Relaxed structures: Ibam V6Si5(010) on Pm-3m ScAl3(111)

4 cells of V6Si5(010) on 5 of ScAl3(111), with [001] along [1-21]; the film is strained by +4.2% and −3.0% in the plane and +0.3% along its normal. The learned potential PET-MAD placed the film on the substrate, for up to three pairs of terminations. DFT then relaxed up to 6 Å on each side of the interface, with the rest of the substrate held and the rest of the film rigid, and the same atoms of each slab alone.

The interface (75 Al, 25 Sc, 80 Si and 96 V atoms), relaxed in r2SCAN+rVV10:
276
Lattice="0 9.9926 0 -14.423 -4.9963 0 0 0 40.32" pbc="T T F"
Al -12.965 -4.149 7.105
Al -11.54 -1.688 7.106
Al -5.771 -1.688 7.106
Al -13.001 0.847 7.107
Al -10.08 0.848 7.105
Al -7.231 0.847 7.107
Al -4.311 0.848 7.105
Al -1.462 0.847 7.107
Al -8.656 3.308 7.106
Al -2.887 3.308 7.106
Al -10.116 5.843 7.107
Al -7.195 5.844 7.105
Al -4.347 5.843 7.107
Al -1.426 5.844 7.105
Al -0.002 8.304 7.106
Sc -8.659 -1.661 7.191
Sc -11.543 3.335 7.191
Sc -5.774 3.335 7.191
Sc -0.005 3.335 7.191
Sc -2.889 8.331 7.191
Al -12.972 -2.502 9.507
Al -10.109 -2.502 9.507
Al -8.657 0.013 9.505
Al -2.888 0.013 9.505
Al -12.994 2.494 9.507
Al -10.088 2.494 9.507
Al -7.224 2.494 9.507
Al -4.318 2.494 9.507
Al -1.455 2.494 9.507
Al -11.541 5.01 9.505
Al -5.772 5.01 9.505
Al -0.003 5.01 9.505
Al -7.203 7.49 9.507
Al -4.34 7.49 9.507
Al -1.434 7.49 9.507
Sc -11.541 0.001 9.569
Sc -5.772 0.001 9.569
Sc -0.003 0.001 9.569
Sc -8.657 4.997 9.569
Sc -2.888 4.997 9.569
Sc -11.538 -3.331 11.886
Al -12.981 -0.833 11.886
Al -10.096 -0.833 11.886
Al -7.212 -0.833 11.886
Al -4.327 -0.833 11.886
Al -11.538 1.665 11.886
Sc -8.654 1.665 11.886
Al -5.769 1.665 11.886
Sc -2.885 1.665 11.886
Al 0 1.665 11.886
Al -12.981 4.164 11.886
Al -10.096 4.164 11.886
Al -7.212 4.164 11.886
Al -4.327 4.164 11.886
Al -1.442 4.164 11.886
Al -8.654 6.662 11.886
Sc -5.769 6.662 11.886
Al -2.885 6.662 11.886
Sc 0 6.662 11.886
Al -1.442 9.16 11.886
Al -12.986 -4.196 14.2
Sc -14.416 -1.693 14.222
Al -11.538 -1.656 14.223
Al -5.771 -1.666 14.211
Al -12.958 0.808 14.233
Al -7.224 0.836 14.18
Al -1.466 0.846 14.247
Al -4.325 0.858 14.211
Al -8.656 3.366 14.204
Al -7.229 5.838 14.214
Al -4.306 5.843 14.24
Al -1.479 5.814 14.239
Al -0.022 8.303 14.215
Sc -8.696 -1.663 14.253
Al -10.074 0.838 14.282
Sc -11.509 3.326 14.291
Sc -5.769 3.333 14.285
Al -2.876 3.332 14.278
Al -10.114 5.829 14.261
Sc -2.906 8.357 14.361
Sc -5.735 0.078 16.443
Al -12.878 -2.587 16.469
Al -7.271 -2.453 16.468
Al -12.896 2.399 16.524
Al -7.417 2.498 16.502
Al -0.071 4.934 16.498
Al -5.729 5.124 16.508
Sc -0.028 9.934 16.469
Sc -11.511 -0.043 16.596
Al -11.611 4.958 16.632
Sc -8.705 5.002 16.586
Al -8.589 0.025 16.652
Al -4.306 2.465 16.723
Al -1.383 2.56 16.727
Sc -2.9 4.994 16.669
Al -4.392 7.456 16.728
Al -1.441 7.494 16.75
Al -10.096 -2.511 16.909
Al -2.892 -0.042 17.02
Al -10.148 2.492 16.999
Si -13.907 -2.523 18.739
Si -13.521 -0.027 18.703
Si -6.412 2.393 18.715
Si -13.874 2.584 18.712
Si -6.72 4.972 18.708
Si -6.382 7.485 18.746
V -11.852 -3.679 18.944
Si -6.549 -0.019 18.883
Si -13.745 4.992 18.94
Si -9.328 1.019 19.029
Si -1.96 1.393 19.018
Si -3.732 3.629 18.961
Si -10.973 3.937 19.04
Si -2.108 6.354 18.977
Si -3.87 8.571 19.041
V -8.429 -1.352 19.137
Si -11.007 -1.109 19.087
Si -9.284 6.083 19.078
V -4.502 1.128 19.231
V -8.486 3.52 19.238
V -4.619 6.071 19.24
V -11.791 1.468 19.263
V -1.222 3.906 19.263
V -1.353 8.833 19.292
V -0.197 6.213 20.649
V -12.872 -1.276 20.735
V -7.435 1.249 20.718
V -12.841 3.706 20.737
V -5.64 3.741 20.651
V -7.405 6.242 20.725
V -5.652 -1.294 20.766
V -0.215 1.288 20.775
V -10.145 -2.512 21.089
V -2.918 -0.014 21.084
V -10.139 2.483 21.094
V -2.918 2.5 21.096
V -2.928 4.982 21.084
V -2.935 7.473 21.116
V -10.144 -0.022 21.162
V -10.142 4.98 21.151
Si -12.251 -3.748 21.587
Si -8.029 -1.281 21.619
Si -5.044 1.242 21.642
Si -8.006 3.736 21.643
Si -12.267 1.235 21.655
Si -0.806 3.757 21.669
Si -5.05 6.212 21.654
Si -0.805 8.718 21.666
Si -11.541 -1.286 22.788
Si -4.32 -1.264 22.793
Si -8.735 1.241 22.786
Si -1.536 1.247 22.795
Si -11.538 3.722 22.791
Si -4.338 3.73 22.761
Si -8.74 6.243 22.783
Si -1.513 6.23 22.762
V -13.736 -2.516 23.201
V -13.74 -0.015 23.198
V -6.534 -0.022 23.183
V -13.741 2.484 23.206
V -6.533 2.481 23.199
V -13.736 4.994 23.189
V -6.533 4.981 23.194
V -6.537 7.477 23.198
V -10.935 -3.76 23.907
V -9.341 -1.264 23.905
V -10.935 1.236 23.907
V -3.724 1.236 23.907
V -9.341 3.732 23.905
V -2.129 3.732 23.905
V -3.724 6.232 23.907
V -2.129 8.729 23.905
V -11.955 -1.263 25.113
V -4.744 -1.263 25.113
V -8.319 1.233 25.114
V -1.108 1.233 25.114
V -11.955 3.733 25.113
V -4.744 3.733 25.113
V -8.319 6.229 25.114
V -1.108 6.229 25.114
Si -13.074 -3.786 25.169
Si -14.415 -1.239 25.169
Si -7.204 -1.24 25.169
Si -13.074 1.21 25.169
Si -5.862 1.21 25.169
Si -14.415 3.757 25.169
Si -7.204 3.757 25.169
Si -5.862 6.207 25.169
Si -10.137 -2.513 26.174
Si -10.136 -0.016 26.178
Si -2.924 -0.016 26.178
Si -10.137 2.484 26.174
Si -2.926 2.484 26.174
Si -10.136 4.981 26.178
Si -2.924 4.981 26.178
Si -2.926 7.48 26.174
V -11.955 -3.764 27.235
Si -14.414 -3.739 27.18
Si -13.075 -1.29 27.179
V -8.319 -1.268 27.238
Si -5.863 -1.29 27.179
V -11.955 1.232 27.235
V -4.744 1.232 27.235
Si -14.414 1.257 27.18
Si -7.203 1.257 27.18
Si -13.075 3.706 27.179
V -8.319 3.728 27.238
Si -5.863 3.706 27.179
V -1.107 3.728 27.238
V -4.744 6.229 27.235
Si -7.203 6.254 27.18
V -1.107 8.725 27.238
V -10.945 -1.277 28.406
V -3.734 -1.277 28.406
V -9.33 1.245 28.409
V -2.118 1.245 28.409
V -10.945 3.719 28.406
V -3.734 3.719 28.406
V -9.33 6.241 28.409
V -2.118 6.241 28.409
V -13.745 -0.019 29.142
V -6.533 -0.019 29.142
V -13.745 4.978 29.142
V -6.533 4.978 29.142
V -13.744 -2.516 29.161
V -13.744 2.48 29.161
V -6.533 2.48 29.161
V -6.533 7.476 29.161
Si -11.557 -3.816 29.561
Si -8.718 -1.22 29.564
Si -11.557 1.181 29.561
Si -4.346 1.181 29.561
Si -8.718 3.777 29.564
Si -1.506 3.777 29.564
Si -4.346 6.177 29.561
Si -1.506 8.773 29.564
Si -12.282 -1.25 30.697
Si -5.07 -1.25 30.697
Si -7.994 1.214 30.701
Si -0.782 1.214 30.701
Si -12.282 3.746 30.697
Si -5.07 3.746 30.697
Si -7.994 6.21 30.701
Si -0.782 6.21 30.701
V -10.14 -2.518 31.086
V -10.14 2.478 31.086
V -2.929 2.478 31.086
V -2.929 7.474 31.086
V -10.138 -0.017 31.341
V -2.926 -0.017 31.341
V -10.138 4.979 31.341
V -2.926 4.979 31.341
V -12.867 -3.779 31.662
V -7.406 -1.245 31.665
V -12.867 1.218 31.662
V -5.656 1.218 31.662
V -7.406 3.751 31.665
V -0.194 3.751 31.665
V -5.656 6.214 31.662
V -0.194 8.748 31.665
V -11.77 -0.92 32.985
V -4.558 -0.92 32.985
V -8.505 0.882 32.988
V -1.293 0.882 32.988
V -11.77 4.076 32.985
V -4.558 4.077 32.985
V -8.505 5.878 32.988
V -1.293 5.878 32.988
Si -11.008 -3.428 33.266
Si -9.269 -1.606 33.265
Si -11.008 1.568 33.266
Si -3.797 1.568 33.266
Si -9.269 3.39 33.265
Si -2.058 3.39 33.265
Si -3.797 6.564 33.266
Si -2.058 8.386 33.265

The strained slab of Ibam V6Si5(010) alone (80 Si and 96 V atoms), relaxed in r2SCAN+rVV10:
176
Lattice="0 9.9926 0 -14.423 -4.9963 0 0 0 28" pbc="T T F"
Si -13.85 -2.4 6.674
Si -6.633 -0.128 6.674
Si -13.67 0.099 6.674
Si -6.453 2.371 6.673
Si -13.849 2.597 6.674
Si -6.633 4.868 6.674
Si -13.67 5.095 6.674
Si -6.453 7.367 6.673
Si -10.999 -0.991 7.1
Si -9.303 0.961 7.1
Si -2.089 1.508 7.099
Si -3.79 3.459 7.098
Si -10.999 4.005 7.1
Si -9.303 5.958 7.1
Si -2.089 6.505 7.099
Si -3.791 8.455 7.099
V -11.809 -3.549 7.354
V -8.493 -1.476 7.354
V -4.593 1.019 7.354
V -11.809 1.447 7.354
V -8.493 3.52 7.354
V -1.286 3.949 7.353
V -4.593 6.015 7.354
V -1.286 8.945 7.353
V -5.673 -1.292 8.759
V -12.884 -1.234 8.757
V -7.418 1.206 8.757
V -0.206 1.263 8.76
V -5.673 3.704 8.759
V -12.884 3.762 8.757
V -7.418 6.202 8.757
V -0.206 6.26 8.76
V -10.151 -2.513 9.146
V -2.94 -0.015 9.146
V -10.151 2.484 9.146
V -2.94 4.982 9.146
V -10.151 -0.014 9.266
V -2.939 2.484 9.265
V -10.151 4.982 9.266
V -2.94 7.48 9.265
Si -12.283 -3.739 9.727
Si -8.019 -1.286 9.726
Si -5.071 1.219 9.725
Si -12.283 1.257 9.726
Si -8.019 3.71 9.726
Si -0.808 3.748 9.725
Si -5.071 6.215 9.725
Si -0.808 8.745 9.725
Si -11.569 -1.286 10.844
Si -4.357 -1.243 10.845
Si -1.523 1.214 10.845
Si -8.733 1.257 10.845
Si -11.569 3.71 10.844
Si -4.357 3.753 10.845
Si -1.523 6.211 10.845
Si -8.733 6.253 10.845
V -13.758 -2.504 11.277
V -13.757 -0.006 11.264
V -6.545 -0.024 11.264
V -13.758 2.492 11.277
V -6.545 2.475 11.277
V -13.757 4.99 11.264
V -6.545 4.973 11.264
V -6.545 7.471 11.277
V -10.948 -3.761 11.975
V -9.354 -1.264 11.973
V -10.948 1.236 11.975
V -3.737 1.236 11.975
V -9.354 3.732 11.973
V -2.142 3.732 11.973
V -3.737 6.232 11.975
V -2.142 8.729 11.973
Si -13.087 -3.786 13.237
V -11.968 -1.263 13.181
V -4.757 -1.263 13.181
Si -7.217 -1.24 13.237
Si -13.087 1.21 13.237
V -8.332 1.233 13.182
Si -5.875 1.21 13.237
V -1.121 1.233 13.182
V -11.968 3.733 13.181
V -4.757 3.733 13.181
Si -7.217 3.757 13.237
Si -0.005 3.757 13.237
V -8.332 6.229 13.182
Si -5.875 6.207 13.237
V -1.121 6.229 13.182
Si -0.005 8.753 13.237
Si -10.15 -2.513 14.242
Si -10.149 -0.016 14.246
Si -2.937 -0.016 14.246
Si -10.15 2.484 14.242
Si -2.939 2.484 14.242
Si -10.149 4.98 14.246
Si -2.937 4.981 14.246
Si -2.939 7.48 14.242
Si -13.088 -1.29 15.247
Si -5.876 -1.29 15.247
Si -7.216 1.257 15.248
Si -0.004 1.257 15.248
Si -13.088 3.706 15.247
Si -5.876 3.706 15.247
Si -7.216 6.253 15.248
Si -0.004 6.253 15.248
V -11.968 -3.764 15.303
V -8.332 -1.268 15.306
V -11.968 1.232 15.303
V -4.757 1.232 15.303
V -8.332 3.728 15.306
V -1.12 3.728 15.306
V -4.757 6.229 15.303
V -1.12 8.724 15.306
V -10.958 -1.277 16.474
V -3.747 -1.277 16.474
V -9.343 1.245 16.477
V -2.131 1.245 16.477
V -10.958 3.719 16.474
V -3.747 3.719 16.474
V -9.343 6.241 16.477
V -2.131 6.241 16.477
V -13.757 -2.516 17.229
V -13.758 -0.019 17.21
V -6.546 -0.019 17.21
V -13.757 2.48 17.229
V -6.546 2.48 17.229
V -13.758 4.977 17.21
V -6.546 4.977 17.21
V -6.546 7.476 17.229
Si -11.57 -3.816 17.629
Si -8.731 -1.22 17.632
Si -11.57 1.18 17.629
Si -4.359 1.181 17.629
Si -8.731 3.777 17.632
Si -1.519 3.777 17.632
Si -4.359 6.177 17.629
Si -1.519 8.773 17.632
Si -12.295 -1.25 18.765
Si -5.083 -1.25 18.765
Si -8.007 1.214 18.768
Si -0.795 1.214 18.768
Si -12.295 3.746 18.765
Si -5.083 3.746 18.765
Si -8.007 6.21 18.768
Si -0.795 6.21 18.768
V -10.153 -2.518 19.154
V -10.153 2.478 19.154
V -2.942 2.478 19.154
V -2.942 7.474 19.154
V -10.151 -0.017 19.409
V -2.939 -0.017 19.409
V -10.151 4.979 19.409
V -2.939 4.979 19.409
V -12.88 -3.779 19.73
V -7.419 -1.245 19.733
V -12.88 1.217 19.73
V -5.669 1.217 19.73
V -7.419 3.751 19.733
V -0.207 3.751 19.733
V -5.669 6.214 19.73
V -0.207 8.748 19.733
V -11.783 -0.92 21.053
V -4.571 -0.92 21.053
V -8.518 0.882 21.056
V -1.306 0.882 21.056
V -11.783 4.076 21.053
V -4.571 4.076 21.053
V -8.518 5.878 21.056
V -1.306 5.878 21.056
Si -11.021 -3.428 21.334
Si -9.282 -1.606 21.333
Si -11.021 1.568 21.334
Si -3.81 1.568 21.334
Si -9.282 3.39 21.333
Si -2.071 3.39 21.333
Si -3.81 6.564 21.334
Si -2.071 8.386 21.333
